Relaxed surfaces of Li7BiS2 (C2/m)

Miller indices refer to the conventional cell with roughly a = 13.9 Å, b = 6.0 Å, c = 8.7 Å, beta = 108.1°. A slab's termination, or an adsorbate's site, needn't be the most stable one. Unless it was free, the lattice is the bulk crystal's, which may come from another functional.

A (310) slab (6 Bi, 42 Li and 12 S atoms), relaxed in r2SCAN:
60
Lattice="8.6628 0 0 2.1695 11.1374 0 0 0 24.3329" pbc="T T F"
Li 2.196 2.488 7.253
Li 8.237 4.019 7.463
Li 2.292 7.742 7.788
Li 8.351 11.081 7.908
Li 6.396 7.508 8.099
Li 4.603 3.722 8.181
Bi 8.584 1.351 8.275
Li 4.37 10.922 8.347
Bi 2.176 5.026 8.375
S 8.478 8.764 8.6
S 4.213 1.21 8.792
S 6.515 5.017 8.819
S 4.378 8.605 8.896
Li 8.534 6.46 9.274
Li 10.544 9.983 9.469
Li 6.336 2.279 9.644
Li 4.505 6.206 9.559
Li 6.473 9.899 9.643
Li 2.288 2.357 9.818
Li 8.594 3.996 9.987
Li 2.275 7.273 10.674
Li 8.444 8.753 11.028
Li 8.654 1.244 11.233
Li 4.296 1.186 11.33
Li 6.311 4.876 11.32
Li 4.525 8.697 11.335
Li 2.371 4.708 11.423
S 6.401 2.443 12.085
S 4.301 6.099 12.139
Bi 8.7 6.133 12.095
S 2.262 2.373 12.247
Bi 2.132 9.82 12.238
S 6.531 9.854 12.194
Li 6.292 0.108 12.91
Li 4.366 3.629 13.003
Li 6.307 7.256 12.998
Li 4.521 11.077 13.013
Li 8.672 3.572 13.1
Li 2.389 7.2 13.305
Li 8.557 8.68 13.659
Li 8.731 0.819 14.346
Li 6.374 2.458 14.515
Li 2.327 2.537 14.689
Li 4.359 6.054 14.689
Li 6.327 9.747 14.774
Li 8.952 5.97 14.864
Li 2.298 9.493 15.059
S 6.454 7.348 15.437
S 4.45 3.605 15.541
S 4.318 10.936 15.513
S 2.355 7.19 15.732
Li 6.462 5.031 15.986
Bi 8.656 10.927 15.958
Bi 8.741 3.465 16.058
Li 4.06 1.093 16.152
Li 4.437 8.445 16.233
Li 2.481 4.872 16.425
Li 8.54 8.211 16.545
Li 0.425 0.797 16.87
Li 6.467 2.328 17.08

A (11-2) slab (6 Bi, 42 Li and 12 S atoms), relaxed in r2SCAN:
60
Lattice="7.5654 0 0 0.3549 12.8871 0 0 0 25.1957" pbc="T T F"
Li 6.271 7.803 7.382
Li 7.745 10.076 8.114
Li 3.519 12.034 8.115
Li 3.549 7.092 8.504
Li 7.129 1.116 8.569
Li 7.099 4.96 8.577
Li 3.379 3.078 8.668
Bi 4.86 9.645 8.725
Bi 0.88 7.366 8.874
S 1.244 11.943 9.134
S 4.592 1.031 9.178
S 0.814 3.081 9.236
S 4.662 5.04 9.316
Li 6.34 11.926 9.737
Li 2.299 9.565 9.903
Li 1.927 1.108 9.975
Li 5.896 3.1 10.142
Li 2.175 5.102 10.101
Li 5.874 6.993 10.119
Li 6.961 9.288 10.712
Li 3.884 11.966 10.756
Li 4.774 1.22 11.655
Li 0.767 3.161 11.676
Li 1.089 11.64 11.67
Li 4.675 5.167 11.788
Li 1.047 7.21 11.778
Li 4.535 9.222 11.764
S 5.969 7.297 12.547
S 2.189 9.321 12.531
Bi 6.024 11.519 12.496
S 2.193 5.177 12.649
Bi 2.138 0.955 12.7
S 5.973 3.154 12.665
Li 3.627 3.252 13.431
Li 7.115 5.265 13.418
Li 3.488 7.307 13.408
Li 7.073 0.834 13.526
Li 7.396 9.313 13.52
Li 3.389 11.255 13.541
Li 4.278 0.508 14.439
Li 1.201 3.187 14.483
Li 2.288 5.482 15.077
Li 5.987 7.373 15.094
Li 2.266 9.375 15.053
Li 6.236 11.366 15.221
Li 5.863 2.909 15.293
Li 1.823 0.548 15.459
S 3.501 7.434 15.879
S 7.349 9.394 15.959
S 3.571 11.443 16.018
S 6.919 0.532 16.062
Bi 7.282 5.108 16.322
Bi 3.303 2.829 16.471
Li 4.784 9.397 16.528
Li 1.064 7.515 16.618
Li 1.033 11.358 16.626
Li 4.613 5.383 16.692
Li 4.643 0.441 17.081
Li 0.417 2.398 17.082
Li 1.891 4.671 17.814

A (100) slab (4 Bi, 28 Li and 8 S atoms), relaxed in r2SCAN:
40
Lattice="5.9797 0 0 0 8.6628 0 0 0 26.4091" pbc="T T F"
Li 0 6.525 6.586
Bi 2.99 6.515 7.208
Li 1.677 0.265 8.118
Li 4.303 0.265 8.118
Li 1.663 4.134 8.172
Li 4.317 4.134 8.172
S 2.99 2.205 8.254
Li 1.487 6.503 9.775
Li 4.492 6.503 9.775
S 0 0.105 9.851
S 0 4.269 9.997
Li 1.486 2.221 10.086
Li 4.494 2.221 10.086
Li 1.462 0.179 11.824
Li 4.518 0.179 11.824
Li 1.509 4.137 12.099
Li 4.471 4.137 12.099
Bi 2.99 6.488 12.13
S 2.99 2.14 12.22
Li 0 6.444 12.427
Li 2.99 0.05 13.982
S 0 4.353 14.189
Bi 0 0.005 14.279
Li 1.481 2.357 14.31
Li 4.498 2.357 14.31
Li 1.528 6.314 14.585
Li 4.451 6.314 14.585
Li 1.504 4.272 16.323
Li 4.476 4.272 16.323
S 2.99 2.225 16.412
S 2.99 6.388 16.558
Li 1.503 8.653 16.634
Li 4.477 8.653 16.634
Li 1.327 2.359 18.237
Li 4.653 2.359 18.237
S 0 4.288 18.155
Li 1.313 6.228 18.291
Li 4.666 6.228 18.291
Bi 0 8.641 19.201
Li 2.99 8.631 19.823

A (20-1) slab (4 Bi, 28 Li and 8 S atoms), relaxed in r2SCAN:
40
Lattice="5.9797 0 0 2.9898 9.2602 0 0 0 26.8126" pbc="T T F"
Li 2.18 0.078 7.564
Li 5.222 2.303 8.12
Li 2.346 4.31 8.257
Li 6.027 6.624 8.37
Bi 3.013 7.576 8.358
S 2.999 1.906 8.869
S 6.049 4.296 9.121
Li 4.349 0.132 9.921
Li 1.532 0.292 10.177
Li 4.441 5.741 10.369
Li 1.484 2.964 10.57
Li 4.48 2.991 10.611
Li 7.447 5.707 10.562
Li 2.959 7.989 11.455
Bi 5.966 7.709 11.701
S 5.978 1.389 11.864
S 2.997 4.398 11.973
Li 1.491 2.858 13.333
Li 4.463 6.014 13.342
Li 4.506 2.846 13.355
Li 1.499 0.03 13.48
Li 4.463 0.042 13.457
Li 7.496 6.135 13.471
S 2.983 7.751 14.84
S 2.992 1.499 14.948
Bi 5.994 4.439 15.111
Li 3.02 4.159 15.358
Li 4.495 9.184 16.243
Li 7.48 9.158 16.201
Li 4.512 6.442 16.251
Li 7.519 6.408 16.443
Li 1.458 2.596 16.635
Li 4.621 2.756 16.891
S 5.91 7.852 17.692
S 5.971 0.983 17.944
Li 5.932 5.525 18.443
Bi 2.967 4.572 18.454
Li 3.633 7.839 18.556
Li 3.748 0.586 18.693
Li 6.79 2.81 19.249
